Relaxed structures from a DFT study of these cases:
- a 2-atom Ti cluster on Ir(111)
- a single Ti adatom on Ir(111)
- a 3-atom Ti cluster on Ir(111)
- a 4-atom Ti cluster on Ir(111)
- a 5-atom Ti cluster on Ir(111)
- a 6-atom Ti cluster on Ir(111)

They can include metastable forms and reference structures, such as a clean host or a free molecule. Learned potentials proposed many of the starting structures, and made any amorphous part.

A slab (Ir64Ti), relaxed in r2SCAN+rVV10 with the first 32 atoms held:
65
Lattice="10.8442 0 0 5.4221 9.3913 0 0 0 25.1" pbc="T T F"
Ir 1.356 0.783 2
Ir 4.067 0.783 2
Ir 6.778 0.783 2
Ir 9.489 0.783 2
Ir 2.711 3.13 2
Ir 5.422 3.13 2
Ir 8.133 3.13 2
Ir 10.844 3.13 2
Ir 4.067 5.478 2
Ir 6.778 5.478 2
Ir 9.489 5.478 2
Ir 12.2 5.478 2
Ir 5.422 7.826 2
Ir 8.133 7.826 2
Ir 10.844 7.826 2
Ir 13.555 7.826 2
Ir 2.711 1.565 4.214
Ir 5.422 1.565 4.214
Ir 8.133 1.565 4.214
Ir 10.844 1.565 4.214
Ir 4.067 3.913 4.214
Ir 6.778 3.913 4.214
Ir 9.489 3.913 4.214
Ir 12.2 3.913 4.214
Ir 5.422 6.261 4.214
Ir 8.133 6.261 4.214
Ir 10.844 6.261 4.214
Ir 13.555 6.261 4.214
Ir 6.778 8.609 4.214
Ir 9.489 8.609 4.214
Ir 12.2 8.609 4.214
Ir 14.911 8.609 4.214
Ir 2.709 0.002 6.388
Ir 4.065 2.356 6.387
Ir 6.769 2.351 6.396
Ir 9.496 2.352 6.396
Ir 12.199 2.357 6.388
Ir 2.71 4.695 6.402
Ir 5.412 4.689 6.388
Ir 8.132 4.696 6.399
Ir 10.852 4.691 6.388
Ir 6.773 7.041 6.387
Ir 9.49 7.041 6.388
Ir 12.206 7.038 6.387
Ir 14.9 7.038 6.388
Ir 5.422 9.39 6.399
Ir 10.841 9.39 6.399
Ir 13.554 9.383 6.396
Ir 1.353 0.776 8.567
Ir 4.069 0.775 8.566
Ir 6.781 0.784 8.566
Ir 9.488 0.785 8.566
Ir 2.713 3.049 8.648
Ir 5.439 3.121 8.573
Ir 8.135 3.129 8.565
Ir 10.83 3.122 8.574
Ir 4.136 5.518 8.65
Ir 6.784 5.48 8.566
Ir 9.482 5.479 8.567
Ir 12.13 5.521 8.648
Ir 5.428 7.831 8.566
Ir 8.134 7.826 8.559
Ir 10.839 7.831 8.566
Ir 13.556 7.846 8.573
Ti 2.71 4.696 10.354

A slab (Ir64Ti), relaxed in RPBE with the first 32 atoms held:
65
Lattice="10.9924 0 0 5.4962 9.5197 0 0 0 25.4431" pbc="T T F"
Ir 1.375 0.794 2.027
Ir 4.122 0.794 2.027
Ir 6.871 0.794 2.027
Ir 9.619 0.794 2.027
Ir 2.748 3.173 2.027
Ir 5.496 3.173 2.027
Ir 8.244 3.173 2.027
Ir 10.992 3.173 2.027
Ir 4.122 5.553 2.027
Ir 6.871 5.553 2.027
Ir 9.619 5.553 2.027
Ir 12.367 5.553 2.027
Ir 5.496 7.933 2.027
Ir 8.244 7.933 2.027
Ir 10.992 7.933 2.027
Ir 13.74 7.933 2.027
Ir 2.748 1.586 4.272
Ir 5.496 1.586 4.272
Ir 8.244 1.586 4.272
Ir 10.992 1.586 4.272
Ir 4.122 3.966 4.272
Ir 6.871 3.966 4.272
Ir 9.619 3.966 4.272
Ir 12.367 3.966 4.272
Ir 5.496 6.347 4.272
Ir 8.244 6.347 4.272
Ir 10.992 6.347 4.272
Ir 13.74 6.347 4.272
Ir 6.871 8.727 4.272
Ir 9.619 8.727 4.272
Ir 12.367 8.727 4.272
Ir 15.115 8.727 4.272
Ir 0.002 -0.001 6.482
Ir 2.749 0.004 6.472
Ir 5.495 -0.001 6.482
Ir 4.123 2.391 6.473
Ir 6.863 2.385 6.48
Ir 9.626 2.384 6.479
Ir 12.366 2.39 6.472
Ir 2.749 4.76 6.483
Ir 5.488 4.755 6.472
Ir 8.245 4.762 6.482
Ir 11.001 4.754 6.472
Ir 6.868 7.138 6.472
Ir 9.622 7.138 6.472
Ir 12.376 7.135 6.473
Ir 15.107 7.135 6.472
Ir 13.741 9.511 6.48
Ir 1.372 0.786 8.68
Ir 4.123 0.786 8.68
Ir 6.871 0.794 8.678
Ir 9.615 0.794 8.678
Ir 5.514 3.163 8.688
Ir 8.243 3.17 8.678
Ir 10.973 3.162 8.687
Ir 6.877 5.555 8.68
Ir 9.611 5.556 8.68
Ir 5.502 7.938 8.68
Ir 8.244 7.933 8.672
Ir 10.987 7.938 8.68
Ir 13.74 7.954 8.688
Ir 2.747 3.088 8.768
Ir 4.196 5.596 8.767
Ir 12.293 5.595 8.768
Ti 2.749 4.761 10.487

A slab (Ir64Ti), relaxed in PBEsol with the first 32 atoms held:
65
Lattice="10.834 0 0 5.417 9.3825 0 0 0 25.0764" pbc="T T F"
Ir 1.355 0.782 1.998
Ir 4.063 0.782 1.998
Ir 6.772 0.782 1.998
Ir 9.48 0.782 1.998
Ir 2.708 3.127 1.998
Ir 5.417 3.127 1.998
Ir 8.125 3.127 1.998
Ir 10.834 3.127 1.998
Ir 4.063 5.473 1.998
Ir 6.772 5.473 1.998
Ir 9.48 5.473 1.998
Ir 12.188 5.473 1.998
Ir 5.417 7.819 1.998
Ir 8.125 7.819 1.998
Ir 10.834 7.819 1.998
Ir 13.542 7.819 1.998
Ir 2.708 1.564 4.21
Ir 5.417 1.564 4.21
Ir 8.125 1.564 4.21
Ir 10.834 1.564 4.21
Ir 4.063 3.909 4.21
Ir 6.772 3.909 4.21
Ir 9.48 3.909 4.21
Ir 12.189 3.909 4.21
Ir 5.417 6.255 4.21
Ir 8.125 6.255 4.21
Ir 10.834 6.255 4.21
Ir 13.542 6.255 4.21
Ir 6.772 8.601 4.21
Ir 9.48 8.601 4.21
Ir 12.188 8.601 4.21
Ir 14.897 8.601 4.21
Ir 0.002 -0.001 6.393
Ir 2.709 0.003 6.385
Ir 5.416 0 6.393
Ir 6.766 2.35 6.391
Ir 9.486 2.349 6.391
Ir 4.064 2.355 6.385
Ir 12.187 2.354 6.384
Ir 2.709 4.691 6.395
Ir 5.411 4.686 6.384
Ir 8.126 4.693 6.393
Ir 10.841 4.686 6.384
Ir 6.769 7.036 6.385
Ir 9.483 7.036 6.385
Ir 12.197 7.034 6.384
Ir 14.889 7.034 6.384
Ir 13.543 9.375 6.392
Ir 1.352 0.774 8.557
Ir 4.064 0.774 8.558
Ir 6.773 0.783 8.556
Ir 9.477 0.783 8.556
Ir 2.708 3.048 8.631
Ir 5.433 3.118 8.568
Ir 8.125 3.125 8.556
Ir 10.817 3.118 8.567
Ir 4.132 5.513 8.63
Ir 6.779 5.475 8.558
Ir 9.472 5.475 8.557
Ir 12.119 5.512 8.631
Ir 5.423 7.824 8.558
Ir 8.125 7.819 8.551
Ir 10.828 7.824 8.558
Ir 13.542 7.837 8.568
Ti 2.71 4.692 10.337

A slab (Ir64Ti2), relaxed in r2SCAN+rVV10 with the first 32 atoms held:
66
Lattice="10.8442 0 0 5.4221 9.3913 0 0 0 25.1" pbc="T T F"
Ir 1.356 0.783 2
Ir 4.067 0.783 2
Ir 6.778 0.783 2
Ir 9.489 0.783 2
Ir 2.711 3.13 2
Ir 5.422 3.13 2
Ir 8.133 3.13 2
Ir 10.844 3.13 2
Ir 4.067 5.478 2
Ir 6.778 5.478 2
Ir 9.489 5.478 2
Ir 12.2 5.478 2
Ir 5.422 7.826 2
Ir 8.133 7.826 2
Ir 10.844 7.826 2
Ir 13.555 7.826 2
Ir 2.711 1.565 4.214
Ir 5.422 1.565 4.214
Ir 8.133 1.565 4.214
Ir 10.844 1.565 4.214
Ir 4.067 3.913 4.214
Ir 6.778 3.913 4.214
Ir 9.489 3.913 4.214
Ir 12.2 3.913 4.214
Ir 5.422 6.261 4.214
Ir 8.133 6.261 4.214
Ir 10.844 6.261 4.214
Ir 13.555 6.261 4.214
Ir 6.778 8.609 4.214
Ir 9.489 8.609 4.214
Ir 12.2 8.609 4.214
Ir 14.911 8.609 4.214
Ir 1.365 2.344 6.379
Ir 4.065 2.321 6.415
Ir 6.765 2.343 6.381
Ir 9.487 2.346 6.384
Ir 2.708 4.686 6.4
Ir 5.423 4.686 6.4
Ir 8.133 4.701 6.395
Ir 10.842 4.701 6.397
Ir 6.783 7.055 6.389
Ir 9.489 7.065 6.383
Ir 12.194 7.054 6.387
Ir 14.911 7.05 6.396
Ir 5.423 9.386 6.386
Ir 8.14 9.39 6.4
Ir 10.835 9.389 6.4
Ir 13.552 9.385 6.386
Ir 1.271 0.831 8.63
Ir 6.858 0.827 8.63
Ir 9.488 0.79 8.561
Ir 2.707 3.149 8.571
Ir 5.425 3.148 8.571
Ir 8.14 3.141 8.56
Ir 10.835 3.142 8.56
Ir 4.067 5.479 8.563
Ir 6.769 5.462 8.568
Ir 9.488 5.475 8.569
Ir 12.21 5.463 8.568
Ir 5.407 7.814 8.58
Ir 13.573 7.813 8.579
Ir 8.112 7.737 8.659
Ir 10.869 7.737 8.659
Ir 4.064 0.821 8.762
Ti 7.855 9.308 10.392
Ti 11.118 9.31 10.394

A slab (Ir64Ti2), relaxed in RPBE with the first 32 atoms held:
66
Lattice="10.9924 0 0 5.4962 9.5197 0 0 0 25.4431" pbc="T T F"
Ir 1.375 0.794 2.027
Ir 4.122 0.794 2.027
Ir 6.871 0.794 2.027
Ir 9.619 0.794 2.027
Ir 2.748 3.173 2.027
Ir 5.496 3.173 2.027
Ir 8.244 3.173 2.027
Ir 10.992 3.173 2.027
Ir 4.122 5.553 2.027
Ir 6.871 5.553 2.027
Ir 9.619 5.553 2.027
Ir 12.367 5.553 2.027
Ir 5.496 7.933 2.027
Ir 8.244 7.933 2.027
Ir 10.992 7.933 2.027
Ir 13.74 7.933 2.027
Ir 2.748 1.586 4.272
Ir 5.496 1.586 4.272
Ir 8.244 1.586 4.272
Ir 10.992 1.586 4.272
Ir 4.122 3.966 4.272
Ir 6.871 3.966 4.272
Ir 9.619 3.966 4.272
Ir 12.367 3.966 4.272
Ir 5.496 6.347 4.272
Ir 8.244 6.347 4.272
Ir 10.992 6.347 4.272
Ir 13.74 6.347 4.272
Ir 6.871 8.727 4.272
Ir 9.619 8.727 4.272
Ir 12.367 8.727 4.272
Ir 15.115 8.727 4.272
Ir 5.488 -0.001 6.481
Ir 1.386 2.376 6.466
Ir 4.123 2.351 6.5
Ir 6.86 2.376 6.465
Ir 9.619 2.378 6.468
Ir 2.746 4.75 6.482
Ir 5.499 4.75 6.483
Ir 8.247 4.766 6.48
Ir 10.991 4.766 6.479
Ir 15.115 7.146 6.48
Ir 6.875 7.152 6.473
Ir 9.618 7.162 6.468
Ir 12.361 7.152 6.475
Ir 5.499 9.515 6.471
Ir 8.253 9.519 6.48
Ir 13.738 9.515 6.472
Ir 9.619 0.802 8.675
Ir 2.745 3.193 8.685
Ir 5.5 3.193 8.685
Ir 8.252 3.184 8.672
Ir 10.986 3.183 8.672
Ir 6.862 5.537 8.681
Ir 12.375 5.537 8.681
Ir 4.122 5.553 8.676
Ir 9.619 5.55 8.682
Ir 5.478 7.918 8.693
Ir 13.758 7.919 8.694
Ir 1.291 0.84 8.755
Ir 6.955 0.842 8.755
Ir 8.219 7.841 8.782
Ir 11.016 7.841 8.782
Ir 4.123 0.836 8.886
Ti 7.976 9.434 10.532
Ti 11.264 9.435 10.532

A slab (Ir64Ti2), relaxed in PBEsol with the first 32 atoms held:
66
Lattice="10.834 0 0 5.417 9.3825 0 0 0 25.0764" pbc="T T F"
Ir 1.355 0.782 1.998
Ir 4.063 0.782 1.998
Ir 6.772 0.782 1.998
Ir 9.48 0.782 1.998
Ir 2.708 3.127 1.998
Ir 5.417 3.127 1.998
Ir 8.125 3.127 1.998
Ir 10.834 3.127 1.998
Ir 4.063 5.473 1.998
Ir 6.772 5.473 1.998
Ir 9.48 5.473 1.998
Ir 12.188 5.473 1.998
Ir 5.417 7.819 1.998
Ir 8.125 7.819 1.998
Ir 10.834 7.819 1.998
Ir 13.542 7.819 1.998
Ir 2.708 1.564 4.21
Ir 5.417 1.564 4.21
Ir 8.125 1.564 4.21
Ir 10.834 1.564 4.21
Ir 4.063 3.909 4.21
Ir 6.772 3.909 4.21
Ir 9.48 3.909 4.21
Ir 12.189 3.909 4.21
Ir 5.417 6.255 4.21
Ir 8.125 6.255 4.21
Ir 10.834 6.255 4.21
Ir 13.542 6.255 4.21
Ir 6.772 8.601 4.21
Ir 9.48 8.601 4.21
Ir 12.188 8.601 4.21
Ir 14.897 8.601 4.21
Ir 5.41 -0.001 6.394
Ir 1.364 2.344 6.378
Ir 4.063 2.323 6.407
Ir 6.763 2.344 6.377
Ir 9.48 2.345 6.381
Ir 2.707 4.683 6.394
Ir 5.42 4.683 6.394
Ir 8.127 4.696 6.391
Ir 10.833 4.696 6.39
Ir 6.774 7.047 6.385
Ir 12.185 7.047 6.386
Ir 14.897 7.042 6.391
Ir 9.479 7.056 6.379
Ir 5.418 9.377 6.383
Ir 8.133 9.382 6.394
Ir 13.541 9.378 6.383
Ir 1.276 0.826 8.618
Ir 6.851 0.828 8.618
Ir 9.48 0.79 8.554
Ir 2.705 3.146 8.564
Ir 5.421 3.146 8.564
Ir 8.133 3.138 8.552
Ir 10.827 3.137 8.552
Ir 4.062 5.473 8.555
Ir 6.763 5.458 8.559
Ir 9.48 5.468 8.56
Ir 12.197 5.457 8.559
Ir 8.104 7.732 8.646
Ir 10.854 7.731 8.646
Ir 5.401 7.806 8.571
Ir 13.558 7.806 8.572
Ir 4.064 0.821 8.732
Ti 7.87 9.304 10.38
Ti 11.093 9.304 10.379

A slab (Ir64Ti3, net moment 0.5 μB), relaxed in r2SCAN+rVV10 with the first 32 atoms held:
67
Lattice="10.8442 0 0 5.4221 9.3913 0 0 0 25.1" pbc="T T F"
Ir 1.356 0.783 2
Ir 4.067 0.783 2
Ir 6.778 0.783 2
Ir 9.489 0.783 2
Ir 2.711 3.13 2
Ir 5.422 3.13 2
Ir 8.133 3.13 2
Ir 10.844 3.13 2
Ir 4.067 5.478 2
Ir 6.778 5.478 2
Ir 9.489 5.478 2
Ir 12.2 5.478 2
Ir 5.422 7.826 2
Ir 8.133 7.826 2
Ir 10.844 7.826 2
Ir 13.555 7.826 2
Ir 2.711 1.565 4.214
Ir 5.422 1.565 4.214
Ir 8.133 1.565 4.214
Ir 10.844 1.565 4.214
Ir 4.067 3.913 4.214
Ir 6.778 3.913 4.214
Ir 9.489 3.913 4.214
Ir 12.2 3.913 4.214
Ir 5.422 6.261 4.214
Ir 8.133 6.261 4.214
Ir 10.844 6.261 4.214
Ir 13.555 6.261 4.214
Ir 6.778 8.609 4.214
Ir 9.489 8.609 4.214
Ir 12.2 8.609 4.214
Ir 14.911 8.609 4.214
Ir 0.006 0 6.382
Ir 5.413 0 6.382
Ir 4.073 2.344 6.398
Ir 12.192 2.343 6.398
Ir 6.774 2.354 6.382
Ir 9.492 2.353 6.382
Ir 5.443 4.708 6.41
Ir 8.133 4.708 6.393
Ir 10.822 4.707 6.408
Ir 13.555 4.703 6.398
Ir 4.069 7.037 6.382
Ir 6.788 7.037 6.393
Ir 9.476 7.037 6.393
Ir 12.195 7.036 6.383
Ir 8.132 9.367 6.408
Ir 13.554 9.39 6.382
Ir 1.349 0.807 8.576
Ir 4.072 0.808 8.575
Ir 6.779 0.781 8.558
Ir 9.485 0.78 8.558
Ir 8.134 3.047 8.621
Ir 2.712 3.131 8.561
Ir 5.405 3.112 8.576
Ir 10.862 3.112 8.576
Ir 4.042 5.472 8.576
Ir 12.224 5.471 8.575
Ir 13.555 7.828 8.558
Ir 5.35 7.868 8.621
Ir 10.915 7.867 8.62
Ir 6.717 5.443 8.758
Ir 9.549 5.442 8.757
Ir 8.132 7.897 8.757
Ti 8.134 4.433 10.468
Ti 6.55 7.174 10.468
Ti 9.716 7.176 10.467

A slab (Ir64Ti3), relaxed in r2SCAN+rVV10 with the first 32 atoms held:
67
Lattice="10.8442 0 0 5.4221 9.3913 0 0 0 25.1" pbc="T T F"
Ir 1.356 0.783 2
Ir 4.067 0.783 2
Ir 6.778 0.783 2
Ir 9.489 0.783 2
Ir 2.711 3.13 2
Ir 5.422 3.13 2
Ir 8.133 3.13 2
Ir 10.844 3.13 2
Ir 4.067 5.478 2
Ir 6.778 5.478 2
Ir 9.489 5.478 2
Ir 12.2 5.478 2
Ir 5.422 7.826 2
Ir 8.133 7.826 2
Ir 10.844 7.826 2
Ir 13.555 7.826 2
Ir 2.711 1.565 4.214
Ir 5.422 1.565 4.214
Ir 8.133 1.565 4.214
Ir 10.844 1.565 4.214
Ir 4.067 3.913 4.214
Ir 6.778 3.913 4.214
Ir 9.489 3.913 4.214
Ir 12.2 3.913 4.214
Ir 5.422 6.261 4.214
Ir 8.133 6.261 4.214
Ir 10.844 6.261 4.214
Ir 13.555 6.261 4.214
Ir 6.778 8.609 4.214
Ir 9.489 8.609 4.214
Ir 12.2 8.609 4.214
Ir 14.911 8.609 4.214
Ir 5.424 0.001 6.403
Ir 10.84 0.003 6.391
Ir 12.188 2.349 6.389
Ir 4.076 2.356 6.391
Ir 6.774 2.362 6.384
Ir 9.497 2.353 6.382
Ir 5.43 4.706 6.397
Ir 8.134 4.691 6.391
Ir 10.84 4.685 6.389
Ir 13.543 4.689 6.379
Ir 4.079 7.045 6.397
Ir 6.766 7.037 6.426
Ir 9.467 7.046 6.383
Ir 12.212 7.048 6.391
Ir 8.124 9.371 6.383
Ir 13.566 9.38 6.384
Ir 1.435 0.824 8.635
Ir 4.074 0.788 8.561
Ir 6.78 0.784 8.562
Ir 9.432 0.806 8.642
Ir 2.718 3.143 8.559
Ir 5.406 3.095 8.578
Ir 8.125 3.069 8.642
Ir 10.856 3.137 8.607
Ir 9.564 5.526 8.635
Ir 12.214 5.478 8.559
Ir 10.852 7.829 8.561
Ir 13.517 7.829 8.578
Ir 8.185 7.856 8.578
Ir 4.014 5.448 8.657
Ir 6.783 5.485 8.782
Ir 5.43 7.827 8.782
Ti 10.869 0.267 10.398
Ti 8.377 4.583 10.398
Ti 5.218 6.143 10.491

A slab (Ir64Ti3), relaxed in RPBE with the first 32 atoms held:
67
Lattice="10.9924 0 0 5.4962 9.5197 0 0 0 25.4431" pbc="T T F"
Ir 1.375 0.794 2.027
Ir 4.122 0.794 2.027
Ir 6.871 0.794 2.027
Ir 9.619 0.794 2.027
Ir 2.748 3.173 2.027
Ir 5.496 3.173 2.027
Ir 8.244 3.173 2.027
Ir 10.992 3.173 2.027
Ir 4.122 5.553 2.027
Ir 6.871 5.553 2.027
Ir 9.619 5.553 2.027
Ir 12.367 5.553 2.027
Ir 5.496 7.933 2.027
Ir 8.244 7.933 2.027
Ir 10.992 7.933 2.027
Ir 13.74 7.933 2.027
Ir 2.748 1.586 4.272
Ir 5.496 1.586 4.272
Ir 8.244 1.586 4.272
Ir 10.992 1.586 4.272
Ir 4.122 3.966 4.272
Ir 6.871 3.966 4.272
Ir 9.619 3.966 4.272
Ir 12.367 3.966 4.272
Ir 5.496 6.347 4.272
Ir 8.244 6.347 4.272
Ir 10.992 6.347 4.272
Ir 13.74 6.347 4.272
Ir 6.871 8.727 4.272
Ir 9.619 8.727 4.272
Ir 12.367 8.727 4.272
Ir 15.115 8.727 4.272
Ir 0.008 -0.001 6.468
Ir 5.489 -0.001 6.468
Ir 8.245 0 6.467
Ir 4.129 2.376 6.479
Ir 6.867 2.387 6.468
Ir 9.622 2.387 6.468
Ir 12.36 2.376 6.479
Ir 5.518 4.772 6.493
Ir 8.245 4.773 6.475
Ir 10.971 4.773 6.494
Ir 13.741 4.768 6.479
Ir 4.127 7.134 6.468
Ir 6.882 7.133 6.475
Ir 9.607 7.133 6.475
Ir 12.362 7.134 6.468
Ir 8.245 9.495 6.494
Ir 1.368 0.82 8.689
Ir 4.129 0.82 8.689
Ir 6.873 0.792 8.672
Ir 9.616 0.792 8.672
Ir 8.244 3.09 8.745
Ir 2.748 3.173 8.673
Ir 5.476 3.154 8.689
Ir 11.012 3.155 8.689
Ir 4.096 5.545 8.689
Ir 12.393 5.546 8.689
Ir 13.741 7.937 8.672
Ir 5.424 7.974 8.745
Ir 11.065 7.975 8.745
Ir 6.806 5.516 8.88
Ir 9.684 5.516 8.88
Ir 8.245 8.008 8.88
Ti 8.246 4.505 10.607
Ti 6.649 7.267 10.608
Ti 9.84 7.269 10.608

A slab (Ir64Ti3), relaxed in PBEsol with the first 32 atoms held:
67
Lattice="10.834 0 0 5.417 9.3825 0 0 0 25.0764" pbc="T T F"
Ir 1.355 0.782 1.998
Ir 4.063 0.782 1.998
Ir 6.772 0.782 1.998
Ir 9.48 0.782 1.998
Ir 2.708 3.127 1.998
Ir 5.417 3.127 1.998
Ir 8.125 3.127 1.998
Ir 10.834 3.127 1.998
Ir 4.063 5.473 1.998
Ir 6.772 5.473 1.998
Ir 9.48 5.473 1.998
Ir 12.188 5.473 1.998
Ir 5.417 7.819 1.998
Ir 8.125 7.819 1.998
Ir 10.834 7.819 1.998
Ir 13.542 7.819 1.998
Ir 2.708 1.564 4.21
Ir 5.417 1.564 4.21
Ir 8.125 1.564 4.21
Ir 10.834 1.564 4.21
Ir 4.063 3.909 4.21
Ir 6.772 3.909 4.21
Ir 9.48 3.909 4.21
Ir 12.189 3.909 4.21
Ir 5.417 6.255 4.21
Ir 8.125 6.255 4.21
Ir 10.834 6.255 4.21
Ir 13.542 6.255 4.21
Ir 6.772 8.601 4.21
Ir 9.48 8.601 4.21
Ir 12.188 8.601 4.21
Ir 14.897 8.601 4.21
Ir 0.007 0.001 6.38
Ir 5.411 0.001 6.38
Ir 8.126 0 6.38
Ir 4.069 2.342 6.39
Ir 12.183 2.342 6.39
Ir 6.767 2.351 6.38
Ir 9.484 2.351 6.38
Ir 5.434 4.701 6.402
Ir 8.126 4.703 6.387
Ir 10.817 4.702 6.403
Ir 13.543 4.698 6.39
Ir 4.065 7.031 6.38
Ir 6.782 7.031 6.387
Ir 9.47 7.031 6.387
Ir 12.186 7.031 6.38
Ir 8.126 9.363 6.403
Ir 1.348 0.806 8.569
Ir 4.069 0.806 8.569
Ir 6.774 0.78 8.552
Ir 9.477 0.78 8.552
Ir 2.708 3.127 8.552
Ir 5.399 3.111 8.568
Ir 8.125 3.05 8.61
Ir 10.852 3.111 8.569
Ir 4.039 5.466 8.568
Ir 12.212 5.467 8.569
Ir 13.543 7.822 8.552
Ir 5.35 7.857 8.61
Ir 10.902 7.858 8.61
Ir 6.713 5.439 8.732
Ir 9.539 5.44 8.732
Ir 8.126 7.886 8.732
Ti 8.127 4.443 10.451
Ti 6.556 7.161 10.451
Ti 9.695 7.162 10.451

A slab (Ir64Ti4, net moment 0.5 μB), relaxed in r2SCAN+rVV10 with the first 32 atoms held:
68
Lattice="10.8442 0 0 5.4221 9.3913 0 0 0 25.1" pbc="T T F"
Ir 1.356 0.783 2
Ir 4.067 0.783 2
Ir 6.778 0.783 2
Ir 9.489 0.783 2
Ir 2.711 3.13 2
Ir 5.422 3.13 2
Ir 8.133 3.13 2
Ir 10.844 3.13 2
Ir 4.067 5.478 2
Ir 6.778 5.478 2
Ir 9.489 5.478 2
Ir 12.2 5.478 2
Ir 5.422 7.826 2
Ir 8.133 7.826 2
Ir 10.844 7.826 2
Ir 13.555 7.826 2
Ir 2.711 1.565 4.214
Ir 5.422 1.565 4.214
Ir 8.133 1.565 4.214
Ir 10.844 1.565 4.214
Ir 4.067 3.913 4.214
Ir 6.778 3.913 4.214
Ir 9.489 3.913 4.214
Ir 12.2 3.913 4.214
Ir 5.422 6.261 4.214
Ir 8.133 6.261 4.214
Ir 10.844 6.261 4.214
Ir 13.555 6.261 4.214
Ir 6.778 8.609 4.214
Ir 9.489 8.609 4.214
Ir 12.2 8.609 4.214
Ir 14.911 8.609 4.214
Ir 5.422 0.002 6.387
Ir 1.354 2.342 6.399
Ir 9.489 2.342 6.399
Ir 4.059 2.353 6.383
Ir 6.786 2.353 6.382
Ir 2.728 4.701 6.412
Ir 5.422 4.71 6.394
Ir 8.116 4.701 6.41
Ir 10.844 4.696 6.394
Ir 4.079 7.042 6.395
Ir 6.764 7.042 6.395
Ir 9.485 7.038 6.381
Ir 12.203 7.038 6.381
Ir 5.422 9.381 6.397
Ir 8.124 9.384 6.374
Ir 13.564 9.384 6.374
Ir 4.073 0.778 8.561
Ir 6.768 0.777 8.562
Ir 5.422 3.043 8.623
Ir 2.714 3.135 8.581
Ir 8.129 3.135 8.581
Ir 10.843 3.141 8.613
Ir 9.513 5.472 8.573
Ir 12.174 5.472 8.573
Ir 8.209 7.849 8.618
Ir 10.843 7.822 8.561
Ir 13.477 7.851 8.619
Ir 1.441 0.835 8.668
Ir 9.401 0.835 8.668
Ir 5.42 7.888 8.725
Ir 4.012 5.46 8.759
Ir 6.83 5.459 8.754
Ti 10.843 0.685 10.461
Ti 5.424 4.448 10.461
Ti 6.978 7.208 10.494
Ti 14.708 7.21 10.496

A slab (Ir64Ti4, net moment 1.1 μB), relaxed in r2SCAN+rVV10 with the first 32 atoms held:
68
Lattice="10.8442 0 0 5.4221 9.3913 0 0 0 25.1" pbc="T T F"
Ir 1.356 0.783 2
Ir 4.067 0.783 2
Ir 6.778 0.783 2
Ir 9.489 0.783 2
Ir 2.711 3.13 2
Ir 5.422 3.13 2
Ir 8.133 3.13 2
Ir 10.844 3.13 2
Ir 4.067 5.478 2
Ir 6.778 5.478 2
Ir 9.489 5.478 2
Ir 12.2 5.478 2
Ir 5.422 7.826 2
Ir 8.133 7.826 2
Ir 10.844 7.826 2
Ir 13.555 7.826 2
Ir 2.711 1.565 4.214
Ir 5.422 1.565 4.214
Ir 8.133 1.565 4.214
Ir 10.844 1.565 4.214
Ir 4.067 3.913 4.214
Ir 6.778 3.913 4.214
Ir 9.489 3.913 4.214
Ir 12.2 3.913 4.214
Ir 5.422 6.261 4.214
Ir 8.133 6.261 4.214
Ir 10.844 6.261 4.214
Ir 13.555 6.261 4.214
Ir 6.778 8.609 4.214
Ir 9.489 8.609 4.214
Ir 12.2 8.609 4.214
Ir 14.911 8.609 4.214
Ir 0.013 0.004 6.378
Ir 2.717 0.005 6.411
Ir 5.406 0.002 6.396
Ir 8.13 0.005 6.392
Ir 1.362 2.334 6.395
Ir 6.775 2.338 6.385
Ir 9.493 2.342 6.394
Ir 4.058 2.353 6.386
Ir 2.716 4.679 6.414
Ir 5.413 4.703 6.377
Ir 8.139 4.71 6.382
Ir 10.842 4.7 6.382
Ir 4.068 7.029 6.391
Ir 6.774 7.043 6.385
Ir 12.209 7.027 6.377
Ir 9.482 7.053 6.403
Ir 6.815 0.779 8.579
Ir 9.467 0.776 8.576
Ir 8.125 3.139 8.562
Ir 5.487 3.158 8.619
Ir 10.769 3.171 8.636
Ir 6.786 5.431 8.648
Ir 4.059 5.478 8.597
Ir 9.5 5.452 8.578
Ir 12.192 5.504 8.564
Ir 13.536 7.824 8.558
Ir 5.339 7.856 8.634
Ir 1.311 0.73 8.682
Ir 2.696 3.175 8.731
Ir 8.146 7.835 8.736
Ir 10.89 7.796 8.671
Ir 4.099 0.784 8.762
Ti 11.941 2.232 10.424
Ti 6.576 6.984 10.403
Ti 4.249 2.546 10.464
Ti 9.625 8.54 10.513
